Relaxed structures from a DFT study of these cases:
- the reaction Ga* + PEt3(g) → Ga(PEt3)* at a top Ga atom (originally bonded to 3 F and 2 O) on fluorinated β-Ga2O3(010), with 11.6 F per nm²
- the reaction Ga(PEt3)* + 3 F* → Ga vacancy + GaF3(PEt3)(g) at a top Ga atom (originally bonded to 3 F and 2 O) on fluorinated β-Ga2O3(010), with 11.6 F per nm²
- the reaction Ga* + 3 F* → Ga vacancy + GaF3(g) at a top Ga atom (originally bonded to 3 F and 2 O) on fluorinated β-Ga2O3(010), with 11.6 F per nm²
- the reaction Ga* + 3 F* + PEt3(g) → Ga vacancy + GaF3(PEt3)(g) at a top Ga atom (originally bonded to 3 F and 2 O) on fluorinated β-Ga2O3(010), with 11.6 F per nm²
- the vacancy left by removing a top Ga atom (originally bonded to 3 F and 2 O) and 3 F on fluorinated β-Ga2O3(010), with 11.6 F per nm²
- a top Ga atom (originally bonded to 3 F and 2 O) carrying 1 PEt3 on fluorinated β-Ga2O3(010), with 11.6 F per nm²

They can include metastable forms and reference structures, such as a clean host or a free molecule. Learned potentials proposed many of the starting structures, and made any amorphous part.

A slab (C6F32Ga48H15O56P), relaxed in r2SCAN+rVV10 with the first 48 atoms held:
158
Lattice="11.595 0 0 -2.9132 11.8541 0 0 0 30" pbc="T T F"
F 0.421 1.846 6.002
F 6.207 1.847 6.006
F 2.45 10.017 6.001
F 8.243 10.016 6
F 1.438 5.93 6.186
F 7.235 5.929 6.186
F 4.337 5.929 6.371
F 10.134 5.93 6.371
Ga 0.072 5.023 7.224
Ga 5.868 5.022 7.224
Ga 2.802 6.839 7.224
Ga 8.6 6.838 7.224
F 1.545 0.019 7.572
F 7.342 0.02 7.572
Ga 1.18 1.976 7.566
Ga 6.975 1.976 7.567
O 1.456 3.825 7.609
F 4.438 3.794 7.647
O 7.253 3.825 7.608
F 10.237 3.793 7.646
O 1.418 8.035 7.608
O 7.216 8.034 7.609
F -1.565 8.067 7.646
F 4.232 8.066 7.645
Ga 1.692 9.885 7.566
Ga 7.489 9.884 7.566
F 1.327 11.842 7.574
F 7.126 11.844 7.573
O 0.003 5.939 8.832
O 2.871 5.923 8.832
O 5.801 5.938 8.832
O 8.669 5.922 8.832
O 2.711 2.022 8.922
O 8.508 2.022 8.923
Ga 2.882 4.02 8.894
Ga 8.68 4.019 8.893
Ga -0.009 7.841 8.893
Ga 5.79 7.84 8.894
O 0.161 9.838 8.921
O 5.959 9.839 8.92
Ga 4.268 1.071 9.055
Ga 10.066 1.071 9.054
O 0.104 1.823 9.086
O 5.9 1.823 9.087
O 2.77 10.037 9.085
O 8.567 10.038 9.085
Ga -1.396 10.79 9.053
Ga 4.402 10.79 9.053
Ga -0.038 4.849 10.318
Ga 5.764 4.841 10.314
Ga 2.908 7.02 10.315
Ga 8.717 7.01 10.322
O 4.157 3.966 10.372
O 9.955 3.964 10.373
O -1.28 7.904 10.376
O 4.517 7.894 10.377
O 7.33 3.834 10.474
O 1.539 3.852 10.465
O 1.345 8.033 10.473
O 7.136 8.002 10.463
O 10.066 0.05 10.579
O 4.263 0.088 10.624
Ga 7.127 1.845 10.573
Ga 1.348 1.86 10.554
Ga 1.532 10.03 10.574
Ga 7.328 9.994 10.552
O -1.395 11.806 10.577
O 4.416 11.791 10.592
O 0.06 5.896 11.841
Ga 2.979 4.084 11.878
Ga 8.779 4.056 11.89
O 5.861 5.851 11.861
O 2.82 6.002 11.859
O 8.614 5.971 11.851
Ga -0.097 7.815 11.895
Ga 5.702 7.765 11.885
O 2.787 2.083 11.999
O 8.59 2.072 11.985
O 0.09 9.801 11.992
O 5.891 9.761 11.984
Ga 10.159 1.072 12.115
O 5.977 1.922 12.11
O 0.158 1.976 12.06
O 8.516 9.871 12.059
O 2.683 9.966 12.106
Ga -1.488 10.78 12.109
Ga 4.324 10.777 12.142
Ga 4.355 1.067 12.221
O 4.217 4.091 13.366
O 10.018 4.123 13.37
Ga 5.859 4.823 13.381
Ga 0.04 4.902 13.374
Ga 2.818 7.045 13.373
Ga 8.634 6.963 13.391
O -1.339 7.731 13.378
O 4.472 7.74 13.37
Ga 1.42 1.921 13.531
O 7.423 3.895 13.53
O 1.597 3.958 13.474
O 7.074 7.904 13.502
O 1.256 7.968 13.516
Ga 7.254 9.923 13.531
O 1.444 0.013 13.592
Ga 7.253 1.867 13.587
Ga 1.452 10.019 13.625
O 7.241 11.832 13.596
O 4.412 11.819 13.655
O 4.315 0.083 13.812
F 5.769 2.095 14.834
F -0.109 2.177 14.795
Ga 3.063 4.019 14.827
F 3.006 9.69 14.754
F 8.783 9.67 14.799
O 0.003 9.757 14.843
O 8.688 2.092 14.852
O 2.742 2.184 14.872
Ga 8.94 3.939 14.881
F 0.093 5.937 14.886
F 5.893 5.893 14.879
F 8.59 5.908 14.894
F 2.773 5.963 14.864
Ga 5.576 7.844 14.871
Ga -0.241 7.91 14.878
O 5.907 9.68 14.863
Ga 10.103 0.912 15.199
Ga -1.428 10.922 15.183
Ga 4.576 10.865 15.25
Ga 4.131 1.089 15.436
F 11.585 0.003 16.049
F -0.308 11.822 16.33
F 6.021 11.818 16.29
F 3.821 4.167 16.409
F 3.439 11.516 16.434
F 9.646 4.084 16.48
F 4.866 7.727 16.467
F -0.888 7.768 16.498
H 6.323 3.649 16.559
H 1.751 2.342 17.325
H 7.028 1.436 17.609
C 6.495 3.539 17.629
P 4.656 1.361 17.731
H 1.746 10.808 17.768
H 7.521 3.836 17.85
C 6.294 2.092 18.076
H 5.819 4.231 18.128
C 1.989 2.128 18.367
H 3.711 3.426 18.452
C 1.614 11.567 18.534
H 1.701 1.095 18.562
C 3.463 2.387 18.658
H 0.579 11.497 18.877
H 1.376 2.776 18.995
H 6.426 2.011 19.16
H 3.625 11.366 19.327
H 3.695 2.183 19.711
C 2.594 11.34 19.68
H 2.417 10.355 20.113
H 5.395 0.224 20.477

A slab (C6F32Ga48H15O56P), relaxed in r2SCAN+rVV10 with the first 48 atoms held:
158
Lattice="11.595 0 0 -2.9132 11.8541 0 0 0 30" pbc="T T F"
F 0.421 1.846 6.002
F 6.207 1.847 6.006
F 2.45 10.017 6.001
F 8.243 10.016 6
F 1.438 5.93 6.186
F 7.235 5.929 6.186
F 4.337 5.929 6.371
F 10.134 5.93 6.371
Ga 0.072 5.023 7.224
Ga 5.868 5.022 7.224
Ga 2.802 6.839 7.224
Ga 8.6 6.838 7.224
F 1.545 0.019 7.572
F 7.342 0.02 7.572
Ga 1.18 1.976 7.566
Ga 6.975 1.976 7.567
O 1.456 3.825 7.609
F 4.438 3.794 7.647
O 7.253 3.825 7.608
F 10.237 3.793 7.646
O 1.418 8.035 7.608
O 7.216 8.034 7.609
F -1.565 8.067 7.646
F 4.232 8.066 7.645
Ga 1.692 9.885 7.566
Ga 7.489 9.884 7.566
F 1.327 11.842 7.574
F 7.126 11.844 7.573
O 0.003 5.939 8.832
O 2.871 5.923 8.832
O 5.801 5.938 8.832
O 8.669 5.922 8.832
O 2.711 2.022 8.922
O 8.508 2.022 8.923
Ga 2.882 4.02 8.894
Ga 8.68 4.019 8.893
Ga -0.009 7.841 8.893
Ga 5.79 7.84 8.894
O 0.161 9.838 8.921
O 5.959 9.839 8.92
Ga 4.268 1.071 9.055
Ga 10.066 1.071 9.054
O 0.104 1.823 9.086
O 5.9 1.823 9.087
O 2.77 10.037 9.085
O 8.567 10.038 9.085
Ga -1.396 10.79 9.053
Ga 4.402 10.79 9.053
Ga -0.038 4.85 10.319
Ga 5.764 4.842 10.315
Ga 2.908 7.019 10.317
Ga 8.716 7.011 10.321
O 4.157 3.966 10.369
O 9.955 3.965 10.374
O -1.279 7.902 10.376
O 4.517 7.894 10.376
O 7.33 3.836 10.474
O 1.539 3.851 10.463
O 1.345 8.031 10.474
O 7.136 8.002 10.462
O 4.262 0.087 10.623
O 10.067 0.05 10.579
Ga 7.128 1.846 10.572
Ga 1.346 1.859 10.556
Ga 1.531 10.028 10.574
Ga 7.329 9.994 10.552
O -1.396 11.806 10.577
O 4.416 11.791 10.591
O 0.061 5.893 11.843
Ga 2.978 4.082 11.875
Ga 8.781 4.058 11.893
O 5.862 5.854 11.86
O 2.82 6.001 11.86
O 8.615 5.973 11.851
Ga -0.096 7.813 11.896
Ga 5.701 7.767 11.886
O 2.785 2.082 12
O 8.589 2.075 11.981
O 0.091 9.799 11.992
O 5.89 9.762 11.983
Ga 10.157 1.074 12.115
O 5.976 1.92 12.107
O 0.155 1.979 12.062
O 8.517 9.87 12.059
O 2.682 9.966 12.107
Ga -1.487 10.78 12.11
Ga 4.323 10.778 12.141
Ga 4.355 1.068 12.219
O 4.225 4.086 13.35
O 10.016 4.127 13.382
Ga 5.86 4.83 13.383
Ga 0.042 4.897 13.376
Ga 2.819 7.032 13.382
Ga 8.634 6.972 13.386
O -1.334 7.731 13.38
O 4.468 7.739 13.371
Ga 1.417 1.925 13.533
O 7.421 3.898 13.53
O 1.603 3.957 13.475
O 7.071 7.909 13.498
O 1.261 7.961 13.523
Ga 7.251 9.923 13.529
O 1.442 0.015 13.592
Ga 7.248 1.866 13.587
Ga 1.453 10.018 13.625
O 7.244 11.831 13.592
O 4.411 11.819 13.653
O 4.311 0.084 13.808
F 5.765 2.1 14.829
O 8.693 2.089 14.835
F -0.112 2.184 14.804
Ga 3.096 4.007 14.825
F 3.003 9.702 14.765
F 8.781 9.665 14.799
O 0 9.755 14.835
O 2.734 2.184 14.883
Ga 8.92 3.942 14.882
F 0.092 5.929 14.891
F 2.781 5.941 14.875
F 5.9 5.904 14.878
F 8.598 5.922 14.887
Ga -0.235 7.907 14.88
Ga 5.57 7.851 14.873
O 5.904 9.685 14.863
Ga 10.101 0.91 15.194
Ga -1.432 10.917 15.179
Ga 4.574 10.874 15.253
Ga 4.126 1.08 15.434
F 11.58 0.001 16.043
F 3.991 4.13 16.343
F -0.316 11.805 16.333
F 6.022 11.821 16.29
F 3.443 11.557 16.426
F 9.462 4.083 16.542
F 4.835 7.741 16.459
F -0.851 7.77 16.512
H 6.17 3.026 17.12
H 1.674 2.255 17.278
H 6.994 1.564 17.621
P 4.619 1.383 17.718
H 1.777 10.843 17.782
C 6.208 2.264 17.903
C 1.918 2.073 18.324
H 3.603 3.429 18.38
H 1.666 1.034 18.539
C 3.383 2.388 18.612
C 1.662 11.603 18.552
H 1.284 2.711 18.94
H 0.647 11.504 18.945
H 7.452 3.417 19.205
C 6.48 2.924 19.252
H 3.715 11.526 19.253
H 5.737 3.687 19.486
C 2.705 11.402 19.645
H 3.612 2.225 19.672
H 2.625 10.387 20.036
H 6.509 2.206 20.07
H 5.48 0.237 20.48

A slab (C6F32Ga48H15O56P), relaxed in r2SCAN+rVV10 with the first 48 atoms held:
158
Lattice="11.595 0 0 -2.9132 11.8541 0 0 0 30" pbc="T T F"
F 0.421 1.846 6.002
F 6.207 1.847 6.006
F 2.45 10.017 6.001
F 8.243 10.016 6
F 1.438 5.93 6.186
F 7.235 5.929 6.186
F 4.337 5.929 6.371
F 10.134 5.93 6.371
Ga 0.072 5.023 7.224
Ga 5.868 5.022 7.224
Ga 2.802 6.839 7.224
Ga 8.6 6.838 7.224
F 1.545 0.019 7.572
F 7.342 0.02 7.572
Ga 1.18 1.976 7.566
Ga 6.975 1.976 7.567
O 1.456 3.825 7.609
F 4.438 3.794 7.647
O 7.253 3.825 7.608
F 10.237 3.793 7.646
O 1.418 8.035 7.608
O 7.216 8.034 7.609
F -1.565 8.067 7.646
F 4.232 8.066 7.645
Ga 1.692 9.885 7.566
Ga 7.489 9.884 7.566
F 1.327 11.842 7.574
F 7.126 11.844 7.573
O 0.003 5.939 8.832
O 2.871 5.923 8.832
O 5.801 5.938 8.832
O 8.669 5.922 8.832
O 2.711 2.022 8.922
O 8.508 2.022 8.923
Ga 2.882 4.02 8.894
Ga 8.68 4.019 8.893
Ga -0.009 7.841 8.893
Ga 5.79 7.84 8.894
O 0.161 9.838 8.921
O 5.959 9.839 8.92
Ga 4.268 1.071 9.055
Ga 10.066 1.071 9.054
O 0.104 1.823 9.086
O 5.9 1.823 9.087
O 2.77 10.037 9.085
O 8.567 10.038 9.085
Ga -1.396 10.79 9.053
Ga 4.402 10.79 9.053
Ga 5.764 4.843 10.315
Ga -0.037 4.851 10.32
Ga 2.907 7.019 10.317
Ga 8.716 7.01 10.321
O 4.157 3.966 10.367
O 9.956 3.967 10.374
O -1.279 7.9 10.377
O 4.515 7.895 10.376
O 1.538 3.849 10.465
O 7.331 3.839 10.473
O 1.344 8.03 10.475
O 7.136 8.003 10.462
O 4.264 0.086 10.624
O 10.067 0.052 10.582
Ga 1.345 1.857 10.558
Ga 7.128 1.85 10.572
Ga 1.531 10.028 10.574
Ga 7.33 9.995 10.553
O -1.395 11.804 10.579
O 4.416 11.795 10.584
O 0.062 5.891 11.848
Ga 2.979 4.079 11.872
Ga 8.783 4.06 11.893
O 5.865 5.858 11.859
O 2.817 5.998 11.859
O 8.617 5.976 11.854
Ga -0.097 7.81 11.896
Ga 5.699 7.768 11.885
O 2.786 2.079 12
O 8.589 2.079 11.98
O 0.092 9.798 11.995
O 5.889 9.761 11.98
Ga 10.156 1.075 12.118
O 5.973 1.93 12.104
O 0.159 1.974 12.068
O 8.515 9.872 12.062
O 2.684 9.96 12.107
Ga -1.488 10.779 12.113
Ga 4.322 10.777 12.126
Ga 4.357 1.067 12.222
O 4.228 4.092 13.339
O 10.02 4.121 13.38
Ga 5.863 4.833 13.384
Ga 0.048 4.888 13.379
Ga 2.818 7.024 13.383
Ga 8.633 6.977 13.389
O -1.334 7.735 13.38
O 4.465 7.737 13.37
Ga 1.426 1.918 13.542
O 1.607 3.946 13.482
O 7.425 3.902 13.528
O 7.07 7.916 13.505
O 1.264 7.961 13.526
Ga 7.245 9.927 13.531
O 1.442 0.01 13.598
Ga 7.241 1.876 13.585
Ga 1.451 10.015 13.624
O 4.415 11.831 13.621
O 7.239 11.832 13.598
O 4.322 0.078 13.809
F 5.75 2.138 14.826
O 8.686 2.091 14.84
F -0.11 2.17 14.808
Ga 3.112 3.994 14.82
F 3.006 9.693 14.78
F 8.778 9.667 14.804
O 0.003 9.754 14.842
O 2.764 2.169 14.88
Ga 8.926 3.943 14.882
F 0.094 5.928 14.888
F 2.781 5.932 14.873
F 5.904 5.911 14.874
F 8.6 5.921 14.887
Ga -0.235 7.906 14.879
Ga 5.564 7.858 14.872
O 5.882 9.696 14.858
Ga 10.086 0.905 15.202
Ga -1.434 10.916 15.187
Ga 4.547 10.894 15.223
Ga 4.171 1.065 15.447
F 8.639 11.845 16.054
F 3.333 11.727 16.232
F 4.029 4.143 16.323
F -0.33 11.802 16.347
F 5.97 11.819 16.288
F 9.506 4.085 16.528
F 4.845 7.735 16.464
F -0.857 7.76 16.509
H 1.661 2.389 17.142
H 1.834 10.103 17.412
H 6.906 1.641 17.531
H 6.054 3.178 17.476
P 4.543 1.412 17.764
C 6.144 2.239 18.031
C 1.839 2.234 18.206
H 3.581 3.512 18.335
H 1.524 1.216 18.44
C 2.152 10.45 18.395
H 3.236 10.548 18.387
C 3.299 2.487 18.571
H 1.202 2.922 18.763
H 0.38 11.596 18.818
C 1.462 11.749 18.779
H 1.885 9.682 19.123
C 6.504 2.499 19.491
H 7.453 3.034 19.533
H 3.453 2.333 19.644
H 4.678 0.213 19.784
H 5.757 3.114 19.994
H 6.622 1.571 20.051

A slab (C6F32Ga48H15O56P), relaxed in r2SCAN+rVV10 with the first 48 atoms held:
158
Lattice="11.595 0 0 -2.9132 11.8541 0 0 0 30" pbc="T T F"
F 0.421 1.846 6.002
F 6.207 1.847 6.006
F 2.45 10.017 6.001
F 8.243 10.016 6
F 1.438 5.93 6.186
F 7.235 5.929 6.186
F 4.337 5.929 6.371
F 10.134 5.93 6.371
Ga 0.072 5.023 7.224
Ga 5.868 5.022 7.224
Ga 2.802 6.839 7.224
Ga 8.6 6.838 7.224
F 1.545 0.019 7.572
F 7.342 0.02 7.572
Ga 1.18 1.976 7.566
Ga 6.975 1.976 7.567
O 1.456 3.825 7.609
F 4.438 3.794 7.647
O 7.253 3.825 7.608
F 10.237 3.793 7.646
O 1.418 8.035 7.608
O 7.216 8.034 7.609
F -1.565 8.067 7.646
F 4.232 8.066 7.645
Ga 1.692 9.885 7.566
Ga 7.489 9.884 7.566
F 1.327 11.842 7.574
F 7.126 11.844 7.573
O 0.003 5.939 8.832
O 2.871 5.923 8.832
O 5.801 5.938 8.832
O 8.669 5.922 8.832
O 2.711 2.022 8.922
O 8.508 2.022 8.923
Ga 2.882 4.02 8.894
Ga 8.68 4.019 8.893
Ga -0.009 7.841 8.893
Ga 5.79 7.84 8.894
O 0.161 9.838 8.921
O 5.959 9.839 8.92
Ga 4.268 1.071 9.055
Ga 10.066 1.071 9.054
O 0.104 1.823 9.086
O 5.9 1.823 9.087
O 2.77 10.037 9.085
O 8.567 10.038 9.085
Ga -1.396 10.79 9.053
Ga 4.402 10.79 9.053
Ga -0.037 4.848 10.317
Ga 5.764 4.842 10.315
Ga 2.907 7.019 10.315
Ga 8.716 7.01 10.322
O 4.158 3.965 10.367
O 9.956 3.965 10.373
O -1.279 7.902 10.376
O 4.516 7.894 10.375
O 1.539 3.848 10.465
O 7.33 3.836 10.473
O 1.345 8.032 10.474
O 7.136 8.002 10.462
O 4.265 0.088 10.626
O 10.066 0.051 10.581
Ga 7.127 1.848 10.573
Ga 1.346 1.858 10.558
Ga 1.531 10.03 10.575
Ga 7.328 9.995 10.553
O -1.395 11.805 10.578
O 4.415 11.793 10.588
O 0.064 5.893 11.841
Ga 2.982 4.078 11.873
Ga 8.781 4.059 11.89
O 5.863 5.855 11.861
O 2.819 5.997 11.856
O 8.613 5.974 11.853
Ga -0.097 7.813 11.894
Ga 5.699 7.767 11.884
O 2.789 2.079 12.003
O 8.589 2.077 11.98
O 0.09 9.801 11.994
O 5.888 9.762 11.98
Ga 10.158 1.076 12.116
O 5.974 1.928 12.11
O 0.162 1.973 12.068
O 8.513 9.871 12.061
O 2.681 9.966 12.11
Ga -1.491 10.778 12.11
Ga 4.322 10.779 12.135
Ga 4.357 1.064 12.228
O 4.227 4.088 13.348
O 10.023 4.121 13.371
Ga 5.863 4.831 13.385
Ga 0.048 4.892 13.371
Ga 2.814 7.032 13.374
Ga 8.629 6.972 13.389
O -1.34 7.73 13.372
O 4.465 7.736 13.367
Ga 1.431 1.918 13.541
O 1.605 3.948 13.478
O 7.425 3.898 13.53
O 7.068 7.914 13.505
O 1.257 7.962 13.517
Ga 7.242 9.925 13.531
O 1.448 0.01 13.595
Ga 7.247 1.875 13.584
Ga 1.45 10.019 13.629
O 4.409 11.83 13.638
O 7.242 11.83 13.593
O 4.325 0.085 13.823
O 8.697 2.091 14.834
F -0.106 2.167 14.807
Ga 3.093 4.004 14.819
O 0 9.743 14.838
F 3.006 9.683 14.768
F 8.777 9.669 14.798
F 5.77 2.126 14.853
O 2.757 2.177 14.891
Ga 8.939 3.942 14.877
F 0.094 5.928 14.883
F 2.769 5.944 14.863
F 5.899 5.909 14.876
F 8.594 5.913 14.888
Ga -0.243 7.899 14.873
Ga 5.559 7.858 14.872
O 5.875 9.695 14.855
Ga 10.095 0.901 15.197
Ga -1.425 10.913 15.181
Ga 4.536 10.887 15.241
Ga 4.174 1.082 15.465
F 8.661 11.843 16.05
F 3.968 4.188 16.342
F 3.321 11.656 16.299
F -0.281 11.79 16.323
F 5.985 11.811 16.278
F 9.572 4.085 16.504
F -0.913 7.745 16.483
F 4.841 7.739 16.465
H 7.425 1.883 16.992
H 1.357 1.922 17.214
H 5.668 3.556 17.678
P 4.442 1.549 17.794
C 7.234 2.093 18.041
C 5.83 2.639 18.248
H 3.095 3.454 18.163
C 1.619 1.87 18.269
H 2.538 11.31 18.312
H 7.964 2.834 18.368
C 3.013 2.428 18.521
H 0.799 11.25 18.482
H 1.525 0.83 18.582
H 7.403 1.169 18.596
C 1.684 11.841 18.73
H 0.891 2.46 18.828
H 5.656 2.89 19.3
H 3.232 2.448 19.594
C 4.743 0.164 20.238
H 5.616 0.765 20.494
H 3.865 0.628 20.688
H 1.957 11.04 20.705

A molecule (C6F3GaH15P), relaxed in r2SCAN+rVV10:
26
C6F3GaH15P
Ga -0.948 2.037 1.312
F 0.275 2.149 2.582
F -2.524 1.507 1.901
F -1.006 3.455 0.263
P -0.2 0.242 -0.043
C 1.119 -0.674 0.812
C 0.649 -1.242 2.15
C -1.56 -0.922 -0.382
C -1.161 -2.203 -1.107
C 0.469 0.8 -1.641
C 1.524 1.893 -1.476
H 1.929 0.041 0.974
H 1.497 -1.455 0.146
H 1.475 -1.745 2.653
H 0.293 -0.445 2.803
H -0.153 -1.97 2.02
H -2.03 -1.131 0.582
H -2.301 -0.353 -0.951
H -0.709 -1.996 -2.078
H -2.041 -2.824 -1.279
H -0.453 -2.791 -0.522
H 0.868 -0.066 -2.178
H -0.383 1.177 -2.213
H 1.105 2.757 -0.959
H 2.389 1.538 -0.915
H 1.876 2.22 -2.454

A molecule (C6F3GaH15P), relaxed in r2SCAN+rVV10:
26
C6F3GaH15P
Ga 0.56 2.193 1.747
F 0.905 1.628 3.381
F -0.969 3.063 1.587
F 1.913 3.016 0.964
P 0.215 0.239 0.456
C 1.084 -1.186 1.186
C 0.857 -2.548 0.537
C -1.575 -0.116 0.345
C -2.037 -0.957 -0.842
C 0.844 0.49 -1.232
C 0.281 1.769 -1.853
H 0.801 -1.195 2.242
H 2.143 -0.911 1.168
H 1.498 -3.294 1.007
H -0.174 -2.879 0.658
H 1.089 -2.537 -0.528
H -1.845 -0.584 1.297
H -2.065 0.861 0.346
H -1.561 -1.937 -0.869
H -3.115 -1.112 -0.786
H -1.828 -0.458 -1.788
H 0.619 -0.389 -1.84
H 1.931 0.56 -1.141
H 0.576 2.642 -1.27
H -0.808 1.748 -1.907
H 0.663 1.892 -2.867
